Relaxed structures: Fm-3m Na2Te(110) on I41/amd HfSiO4(110)

3 cells of Na2Te(110) on 4 of HfSiO4(110), with [1-1-2] along [1-10]; the film is strained by +4.8% and −4.7% in the plane and +0.3% along its normal. The learned potential PET-MAD placed the film on the substrate, for up to three pairs of terminations. DFT then relaxed up to 6 Å on each side of the interface, with the rest of the substrate held and the rest of the film rigid, and the same atoms of each slab alone.

The interface (32 Hf, 48 Na, 128 O, 32 Si and 24 Te atoms), relaxed in r2SCAN+rVV10:
264
Lattice="-7.7998 5.0152 0 -6.4495 -10.0304 0 0 0 51.2" pbc="T T F"
O -7.794 -8.952 6.671
O -7.375 -6.105 6.655
O -10.081 -3.937 6.671
O -4.569 -3.937 6.671
O -9.662 -1.089 6.655
O -4.15 -1.089 6.655
O -6.857 1.078 6.671
O -6.438 3.926 6.655
Si -7.592 -7.524 7.452
Si -9.88 -2.509 7.452
Si -4.367 -2.509 7.452
Si -6.655 2.507 7.452
Hf -11.495 -5.017 7.713
Hf -5.983 -5.017 7.713
Hf -8.27 -0.002 7.713
Hf -2.758 -0.002 7.713
O -8.942 -7.818 8.404
O -6.257 -7.216 8.422
O -11.229 -2.802 8.404
O -5.717 -2.802 8.404
O -8.545 -2.201 8.422
O -3.033 -2.201 8.422
O -8.005 2.213 8.404
O -5.32 2.815 8.422
O -10.064 -5.437 9.109
O -4.552 -5.437 9.109
O -12.932 -4.588 9.098
O -7.42 -4.588 9.098
O -6.839 -0.422 9.109
O -1.327 -0.422 9.109
O -9.707 0.427 9.098
O -4.195 0.427 9.098
Hf -4.838 -7.522 9.92
Hf -7.125 -2.506 9.92
Hf -1.613 -2.506 9.92
Hf -3.9 2.509 9.92
Si -8.738 -5.014 9.953
Si -3.226 -5.014 9.953
Si -5.513 0.001 9.953
Si -0.001 0.001 9.953
O -6.581 -8.669 10.81
O -8.602 -6.378 10.805
O -8.868 -3.654 10.81
O -3.356 -3.654 10.81
O -10.889 -1.362 10.805
O -5.377 -1.362 10.805
O -5.644 1.361 10.81
O -7.664 3.653 10.805
O -11.356 -6.38 11.401
O -5.844 -6.38 11.401
O -11.629 -3.652 11.398
O -6.117 -3.652 11.398
O -8.132 -1.365 11.401
O -2.619 -1.365 11.401
O -8.404 1.363 11.398
O -2.892 1.363 11.398
Hf -7.593 -7.523 12.263
Si -11.493 -5.015 12.263
Si -5.981 -5.015 12.263
Hf -9.881 -2.508 12.263
Hf -4.369 -2.508 12.263
Si -8.268 0 12.263
Si -2.756 0 12.263
Hf -6.656 2.508 12.263
O -12.797 -5.457 13.121
O -7.285 -5.457 13.121
O -10.189 -4.574 13.121
O -4.677 -4.574 13.121
O -9.572 -0.442 13.121
O -4.06 -0.442 13.121
O -6.964 0.442 13.121
O -1.452 0.442 13.121
O -6.141 -7.965 13.723
O -9.045 -7.081 13.723
O -8.429 -2.949 13.723
O -2.916 -2.949 13.723
O -11.333 -2.066 13.723
O -5.821 -2.066 13.723
O -5.204 2.066 13.723
O -8.108 2.949 13.723
Si -4.837 -7.523 14.581
Hf -8.737 -5.015 14.581
Hf -3.225 -5.015 14.581
Si -7.125 -2.508 14.581
Si -1.612 -2.508 14.581
Hf -5.512 0 14.581
Hf 0 0 14.581
Si -3.9 2.508 14.581
O -10.489 -6.153 15.439
O -4.976 -6.153 15.439
O -12.498 -3.877 15.439
O -6.985 -3.877 15.439
O -7.264 -1.138 15.439
O -1.752 -1.138 15.439
O -9.273 1.138 15.439
O -3.761 1.138 15.439
O -7.454 -8.893 16.041
O -7.732 -6.153 16.041
O -9.742 -3.877 16.041
O -4.229 -3.877 16.041
O -10.02 -1.138 16.041
O -4.508 -1.138 16.041
O -6.517 1.138 16.041
O -6.795 3.877 16.041
Si -7.593 -7.523 16.899
Hf -11.493 -5.015 16.899
Hf -5.981 -5.015 16.899
Si -9.881 -2.508 16.899
Si -4.369 -2.508 16.899
Hf -8.268 0 16.899
Hf -2.756 0 16.899
Si -6.656 2.508 16.899
O -8.897 -7.965 17.757
O -6.289 -7.081 17.757
O -11.185 -2.949 17.757
O -5.673 -2.949 17.757
O -8.577 -2.066 17.757
O -3.064 -2.066 17.757
O -7.96 2.066 17.757
O -5.352 2.949 17.757
O -10.041 -5.457 18.36
O -4.529 -5.457 18.36
O -12.945 -4.574 18.36
O -7.433 -4.574 18.36
O -6.816 -0.442 18.36
O -1.304 -0.442 18.36
O -9.72 0.442 18.36
O -4.208 0.442 18.36
Hf -4.837 -7.523 19.217
Si -8.737 -5.015 19.217
Si -3.225 -5.015 19.217
Hf -7.125 -2.508 19.217
Hf -1.612 -2.508 19.217
Si -5.512 0 19.217
Si 0 0 19.217
Hf -3.9 2.508 19.217
O -6.59 -8.665 20.069
O -8.596 -6.381 20.069
O -8.882 -3.649 20.076
O -3.358 -3.642 20.071
O -10.882 -1.365 20.082
O -5.379 -1.374 20.071
O -5.654 1.365 20.082
O -7.655 3.649 20.076
O -11.35 -6.384 20.693
O -5.83 -6.373 20.665
O -11.636 -3.647 20.693
O -6.125 -3.65 20.7
O -8.122 -1.361 20.694
O -2.612 -1.365 20.7
O -8.415 1.361 20.694
O -2.907 1.357 20.665
Hf -7.593 -7.523 21.506
Si -11.494 -5.015 21.543
Si -5.931 -5.017 21.547
Si -2.806 0.002 21.547
Hf -9.884 -2.512 21.552
Hf -4.369 -2.508 21.563
Si -8.268 0 21.555
Hf -6.653 2.512 21.552
O -7.246 -5.471 22.404
O -12.812 -5.441 22.39
O -10.175 -4.589 22.39
O -4.589 -4.582 22.353
O -9.571 -0.459 22.419
O -4.148 -0.433 22.353
O -6.966 0.458 22.419
O -1.492 0.455 22.404
O -6.154 -7.935 22.94
O -9.034 -7.11 22.939
O -8.43 -2.957 22.98
O -8.107 2.957 22.98
O -2.978 -2.809 23.114
O -11.259 -2.161 23.105
O -5.759 -2.207 23.114
O -5.278 2.161 23.106
Hf -6.47 -9.968 23.761
Hf -8.718 -5.077 23.761
Si -4.885 -7.485 23.909
Si -7.151 -2.555 23.941
Si -1.586 -2.46 23.941
Hf -10.969 -0.035 23.869
Hf -5.568 0.034 23.869
Si -3.852 2.47 23.909
O -4.98 -6.005 24.544
O -3.757 0.989 24.544
O -10.248 -6.139 24.74
O -12.737 -3.892 24.739
O -7.152 -1.145 24.72
O -9.387 1.146 24.72
O -7.314 -3.92 24.853
O -1.424 -1.095 24.853
Na -5.959 -5.031 26.395
Na -2.779 0.01 26.395
Te -7.592 -7.527 26.628
Te -10.601 -0.969 26.781
Te -5.931 0.958 26.785
Na -10.558 -6.657 26.916
Na -12.425 -3.381 26.916
Na -7.617 -1.594 26.857
Na -8.915 1.583 26.857
Na -6.865 -9.137 29.237
Na -8.32 -5.919 29.238
Na -3.696 -4.263 29.239
Te -6.704 -3.354 29.218
Te -2.031 -1.673 29.218
Na -5.038 -0.764 29.241
Te -11.492 -5.02 29.322
Na -9.773 -2.521 29.338
Na -6.761 2.511 29.339
Te -7.592 -7.529 31.827
Na -10.69 -6.651 31.826
Na -5.94 -4.979 31.826
Na -12.294 -3.39 31.827
Na -7.544 -1.718 31.827
Te -10.642 -0.842 31.827
Na -2.794 -0.046 31.827
Te -5.893 0.83 31.827
Na -8.99 1.708 31.826
Na -6.79 -9.158 34.388
Na -8.394 -5.897 34.388
Te -11.492 -5.021 34.389
Na -3.644 -4.226 34.388
Te -6.742 -3.35 34.389
Na -9.84 -2.471 34.388
Te -1.993 -1.678 34.389
Na -5.09 -0.799 34.388
Na -6.694 2.462 34.388
Na -10.69 -6.651 36.949
Na -5.94 -4.979 36.949
Na -12.294 -3.39 36.95
Na -7.544 -1.718 36.95
Na -2.794 -0.046 36.95
Na -8.99 1.708 36.949
Te -7.592 -7.529 36.95
Te -10.642 -0.842 36.95
Te -5.893 0.83 36.95
Na -6.79 -9.158 39.51
Na -8.394 -5.897 39.511
Te -11.492 -5.021 39.512
Na -3.644 -4.226 39.511
Te -6.742 -3.35 39.512
Na -9.84 -2.471 39.51
Te -1.993 -1.678 39.512
Na -5.09 -0.799 39.51
Na -6.694 2.462 39.511
Te -7.593 -7.525 42.134
Na -10.697 -6.627 42.057
Na -5.947 -4.956 42.057
Na -12.287 -3.407 42.058
Na -7.537 -1.736 42.058
Te -10.643 -0.838 42.134
Na -2.788 -0.064 42.058
Te -5.893 0.833 42.134
Na -8.997 1.731 42.057
Na -6.657 -9.314 44.516
Na -8.52 -5.737 44.522
Na -3.77 -4.065 44.522
Na -9.707 -2.627 44.516
Na -4.957 -0.955 44.516
Na -6.82 2.622 44.522
Te -11.488 -5.018 44.572
Te -6.738 -3.346 44.572
Te -1.988 -1.675 44.572

The strained slab of Fm-3m Na2Te(110) alone (48 Na and 24 Te atoms), relaxed in r2SCAN+rVV10:
72
Lattice="-7.7998 5.0152 0 -6.4495 -10.0304 0 0 0 32" pbc="T T F"
Te -7.588 -7.535 7.103
Te -10.639 -0.844 7.101
Te -5.887 0.824 7.101
Na -10.556 -6.817 7.156
Na -5.808 -5.144 7.16
Na -12.421 -3.233 7.15
Na -7.673 -1.563 7.15
Na -2.922 0.107 7.156
Na -8.856 1.545 7.159
Te -11.493 -5.025 9.539
Te -6.746 -3.354 9.54
Te -1.993 -1.682 9.541
Na -6.791 -9.151 9.611
Na -8.395 -5.917 9.609
Na -3.64 -4.245 9.609
Na -9.843 -2.462 9.609
Na -5.095 -0.792 9.611
Na -6.689 2.441 9.61
Te -7.596 -7.538 12.154
Na -10.693 -6.66 12.153
Na -5.944 -4.988 12.153
Na -12.297 -3.399 12.154
Na -7.548 -1.727 12.154
Te -10.646 -0.851 12.154
Na -2.798 -0.055 12.154
Te -5.896 0.821 12.154
Na -8.994 1.699 12.153
Na -6.793 -9.167 14.715
Na -8.397 -5.907 14.715
Te -11.496 -5.03 14.716
Na -3.648 -4.235 14.715
Te -6.746 -3.359 14.716
Na -9.844 -2.48 14.715
Te -1.996 -1.687 14.716
Na -5.094 -0.809 14.715
Na -6.698 2.452 14.715
Te -7.596 -7.538 17.277
Na -10.693 -6.66 17.276
Na -5.944 -4.988 17.276
Na -12.297 -3.399 17.277
Na -7.548 -1.727 17.277
Te -10.646 -0.851 17.277
Na -2.798 -0.055 17.277
Te -5.896 0.821 17.277
Na -8.994 1.699 17.276
Na -6.793 -9.167 19.837
Na -8.397 -5.907 19.838
Te -11.496 -5.03 19.839
Na -3.648 -4.235 19.838
Te -6.746 -3.359 19.839
Na -9.844 -2.48 19.837
Te -1.996 -1.687 19.839
Na -5.094 -0.809 19.837
Na -6.698 2.452 19.838
Na -10.7 -6.637 22.384
Na -5.95 -4.965 22.384
Na -12.291 -3.417 22.385
Na -7.541 -1.745 22.385
Na -2.791 -0.073 22.385
Na -9 1.722 22.384
Te -7.596 -7.535 22.462
Te -10.646 -0.848 22.462
Te -5.896 0.824 22.462
Na -6.66 -9.323 24.843
Na -8.523 -5.746 24.849
Na -3.773 -4.074 24.849
Na -9.71 -2.636 24.843
Na -4.96 -0.965 24.843
Na -6.823 2.613 24.849
Te -11.491 -5.027 24.899
Te -6.741 -3.356 24.899
Te -1.991 -1.684 24.899
